Relaxed crystal structures

Fe3Ga2Al (Imma), relaxed in r2SCAN:
{"group": "Imma", "cell": {"a": 9.522, "b": 3.97, "c": 8.188}, "sites": [["Fe", "4e", 0, 0.25, 0.1428], ["Al", "4e", 0, 0.25, 0.6151], ["Fe", "8i", 0.3321, 0.25, 0.1353], ["Ga", "8i", 0.3339, 0.25, 0.6162]]}

Fe6AlGe (Pmmn), relaxed in r2SCAN:
{"group": "Pmmn", "origin": 2, "cell": {"a": 4.241, "b": 5.384, "c": 8.486}, "sites": [["Ge", "2a", 0.25, 0.25, 0.1242], ["Fe", "2b", 0.25, 0.75, 0.129], ["Fe", "4e", 0.25, -0.0043, 0.875], ["Al", "2a", 0.25, 0.25, 0.6258], ["Fe", "2b", 0.25, 0.75, 0.62], ["Fe", "4e", 0.25, 0.004, 0.3745]]}

Fe3Pt2Al (P2/m), relaxed in r2SCAN:
{"group": "P2/m", "cell": {"a": 4.511, "b": 2.821, "c": 6.51, "beta": 101.69}, "sites": [["Al", "1a", 0, 0, 0], ["Fe", "1e", 0.5, 0.5, 0], ["Fe", "2m", 0.6329, 0, 0.32], ["Pt", "2n", 0.1374, 0.5, 0.325]]}

Fe3Rh2Al (Cmmm), relaxed in r2SCAN:
{"group": "Cmmm", "cell": {"a": 4.26, "b": 12.327, "c": 2.945}, "sites": [["Fe", "2a", 0, 0, 0], ["Fe", "4j", 0, 0.1589, 0.5], ["Rh", "4i", 0, 0.3322, 0], ["Al", "2c", 0.5, 0, 0.5]]}

Fe5Rh4Al (Amm2), relaxed in r2SCAN:
{"group": "Amm2", "cell": {"a": 2.961, "b": 4.2, "c": 20.971}, "sites": [["Al", "2a", 0, 0, 0], ["Rh", "2b", 0.5, 0, 0.501], ["Fe", "2a", 0, 0, 0.6044], ["Rh", "2b", 0.5, 0, 0.1005], ["Fe", "2a", 0, 0, 0.1998], ["Fe", "2b", 0.5, 0, 0.7003], ["Fe", "2a", 0, 0, 0.7958], ["Rh", "2b", 0.5, 0, 0.2994], ["Fe", "2a", 0, 0, 0.3999], ["Rh", "2b", 0.5, 0, 0.8993]]}

Fe4Ir3Al (Pmmm), relaxed in r2SCAN:
{"group": "Pmmm", "cell": {"a": 2.959, "b": 4.215, "c": 8.416}, "sites": [["Al", "1a", 0, 0, 0], ["Ir", "1f", 0.5, 0.5, 0], ["Fe", "2r", 0, 0.5, 0.2592], ["Ir", "2s", 0.5, 0, 0.2523], ["Fe", "1c", 0, 0, 0.5], ["Fe", "1h", 0.5, 0.5, 0.5]]}

Fe5Ir4Al (Cmmm), relaxed in r2SCAN:
{"group": "Cmmm", "cell": {"a": 4.161, "b": 15.272, "c": 4.162}, "sites": [["Al", "2a", 0, 0, 0], ["Fe", "2c", 0.5, 0, 0.5], ["Ir", "4i", 0, 0.3985, 0], ["Ir", "4j", 0, 0.1012, 0.5], ["Fe", "4i", 0, 0.2029, 0], ["Fe", "4j", 0, 0.2963, 0.5]]}

Fe4Ir3Al (Immm), relaxed in r2SCAN:
{"group": "Immm", "cell": {"a": 2.941, "b": 4.218, "c": 16.982}, "sites": [["Al", "2a", 0, 0, 0], ["Ir", "2c", 0.5, 0.5, 0], ["Fe", "4j", 0.5, 0, 0.3714], ["Ir", "4j", 0.5, 0, 0.1257], ["Fe", "4i", 0, 0, 0.2505]]}

Fe4Ir3Al (P21/m), relaxed in r2SCAN:
{"group": "P2_1/m", "cell": {"a": 5.945, "b": 4.19, "c": 8.436, "beta": 89.4}, "sites": [["Al", "2e", 0.247, 0.25, 0.1257], ["Fe", "2e", 0.7444, 0.25, 0.132], ["Ir", "2e", -0.0029, 0.75, 0.1268], ["Ir", "2e", 0.4985, 0.75, 0.1265], ["Fe", "2e", 0.2601, 0.75, 0.3781], ["Fe", "2e", 0.7388, 0.75, 0.3813], ["Ir", "2e", 0.0002, 0.25, 0.3775], ["Fe", "2e", 0.5026, 0.25, 0.3787]]}
